Relaxed point defects in SrCa2Te2I2 (R-3m)

Each is one defect in a periodic cell, named by the atoms that it adds and removes. Nearby atoms may have rearranged, and its site needn't be the most stable one. Unless it was free, the lattice is the bulk crystal's, which may come from another functional.

Na in place of one Sr atom (Ca14I14NaSr6Te14, charge +1), relaxed in r2SCAN+rVV10:
49
Lattice="-11.3949 -3.9473 0 -9.1159 7.8946 0 -2.279 -1.3158 -14.4314" pbc="T T T"
Sr -11.472 -1.313 -14.427
Sr -7.26 -1.321 -14.415
Sr -13.657 2.659 -14.346
Te -4.372 -0.529 -13.247
Te -11.294 -3.906 -12.393
Te -18.219 -0.072 -12.435
Te -13.732 -0.041 -12.415
Te -16.01 3.913 -12.432
Te -11.353 3.913 -12.411
Te -9.222 0.051 -12.345
Ca -13.657 5.157 -10.747
Ca -9.144 5.287 -10.652
Ca -13.425 -2.575 -10.567
Ca -9.075 -2.643 -10.56
Ca -16.002 1.288 -10.607
Ca -11.47 1.369 -10.567
Ca -7.111 1.428 -10.491
I -15.941 -1.493 -9.058
I -6.711 -1.264 -9.003
I -11.485 6.615 -9.002
I -18.271 2.594 -8.875
I -13.755 2.642 -8.869
I -11.308 -1.263 -8.802
I -9.258 2.744 -8.773
I -13.658 0.011 -5.553
I -9.096 0.018 -5.574
I -16.087 3.911 -5.646
I -6.73 3.867 -5.628
I -11.547 -4.006 -5.458
I -4.486 -0.031 -5.411
I -11.401 4.123 -5.378
Ca -9.223 -2.641 -3.86
Ca -13.933 5.174 -3.916
Ca -8.873 5.192 -3.878
Ca -15.922 1.307 -3.835
Ca -11.37 1.332 -3.828
Ca -6.859 1.31 -3.82
Ca -13.676 -2.514 -3.69
Te -6.95 -1.363 -2.061
Te -18.156 2.611 -2.075
Te -11.359 -1.259 -2.029
Te -4.634 2.649 -1.988
Te -13.634 2.696 -2.004
Te -9.138 2.684 -1.996
Te -11.225 7.103 -1.202
Sr -13.671 -0.022 -0.087
Sr -15.963 3.904 -0.006
Na -19.885 3.962 -0.017
Sr -6.877 3.994 0

Na in place of one Sr atom (Ca32I32NaSr15Te32, charge -1), relaxed in r2SCAN+rVV10:
112
Lattice="9.1159 -5.2631 -14.4314 0 10.5262 -14.4314 9.1159 5.2631 14.4314" pbc="T T T"
I 9.118 5.261 -23.318
I 9.115 2.621 -19.939
I 6.827 6.584 -19.938
I 11.404 6.585 -19.938
Ca 9.116 -0.034 -18.212
Ca 6.833 3.946 -18.222
Ca 11.399 3.946 -18.223
Ca 4.526 7.915 -18.211
Ca 9.116 7.899 -18.222
Ca 13.706 7.916 -18.212
Te 9.117 -2.644 -16.42
Te 6.836 1.313 -16.415
Te 11.398 1.312 -16.415
Te 4.554 5.264 -16.415
Te 9.117 5.263 -16.417
Te 13.679 5.265 -16.417
Te 2.266 9.22 -16.421
Te 6.835 9.214 -16.415
Te 11.398 9.215 -16.415
Te 15.969 9.222 -16.42
Sr 6.864 -1.362 -14.431
Sr 4.559 2.632 -14.432
Sr 9.118 2.624 -14.431
Sr 2.253 6.626 -14.432
Sr 6.832 6.582 -14.431
Sr 11.402 6.582 -14.431
Te 9.117 0.005 -12.435
Te 6.839 3.947 -12.438
Te 11.395 3.947 -12.437
Te 4.564 7.891 -12.438
Te 9.117 7.894 -12.437
Te 13.669 7.892 -12.437
Ca 9.117 -2.666 -10.661
Ca 2.253 9.224 -10.663
Ca 15.981 9.225 -10.662
Ca 6.838 1.306 -10.634
Ca 11.398 1.306 -10.634
Ca 4.553 5.266 -10.636
Ca 9.118 5.263 -10.633
Ca 13.683 5.267 -10.636
Ca 6.831 9.215 -10.635
Ca 11.404 9.216 -10.635
I 6.847 -1.314 -8.907
I 11.39 -1.314 -8.909
I 4.56 2.632 -8.909
I 9.118 2.632 -8.907
I 13.675 2.633 -8.909
I 2.288 6.583 -8.909
I 6.839 6.579 -8.908
I 11.396 6.579 -8.908
I 15.948 6.583 -8.909
I 4.557 10.518 -8.908
I 9.117 10.526 -8.91
I 13.677 10.518 -8.907
I 4.557 0.011 -5.523
I 9.116 0.001 -5.521
I 13.676 0.012 -5.525
I 2.286 3.944 -5.523
I 6.838 3.948 -5.524
I 11.394 3.949 -5.524
I 15.946 3.944 -5.524
I 4.559 7.894 -5.523
I 9.116 7.895 -5.524
I 13.673 7.895 -5.523
I 6.844 11.842 -5.524
I 11.387 11.841 -5.523
Ca 2.253 1.303 -3.768
Ca 6.831 1.312 -3.796
Ca 11.403 1.312 -3.797
Ca 15.98 1.304 -3.77
Ca 4.551 5.26 -3.797
Ca 9.116 5.264 -3.799
Ca 13.682 5.261 -3.797
Ca 6.836 9.221 -3.798
Ca 11.396 9.221 -3.798
Ca 9.116 13.193 -3.77
Te 4.565 2.635 -1.995
Te 9.118 2.633 -1.994
Te 13.669 2.636 -1.996
Te 6.838 6.58 -1.995
Te 11.395 6.58 -1.995
Te 9.116 10.522 -1.997
Na 0.001 0 0
Sr 4.506 0.001 0
Sr 9.117 0.001 0
Sr 13.728 0.001 0
Sr 2.254 3.901 0.001
Sr 6.832 3.945 -0.001
Sr 11.403 3.946 -0.001
Sr 4.559 7.896 -0.001
Sr 9.117 7.904 -0.002
Sr 6.864 11.89 -0.002
Te 2.265 1.306 1.988
Te 6.835 1.313 1.983
Te 11.398 1.314 1.983
Te 15.967 1.308 1.989
Te 4.555 5.263 1.984
Te 9.117 5.265 1.985
Te 13.68 5.263 1.984
Te 6.836 9.214 1.983
Te 11.398 9.214 1.983
Te 9.116 13.171 1.989
Ca 4.527 2.612 3.779
Ca 9.117 2.628 3.79
Ca 13.707 2.613 3.781
Ca 6.835 6.581 3.791
Ca 11.401 6.581 3.791
Ca 9.117 10.561 3.78
I 6.829 3.942 5.506
I 11.405 3.942 5.507
I 9.117 7.905 5.507
I 9.116 5.266 8.887
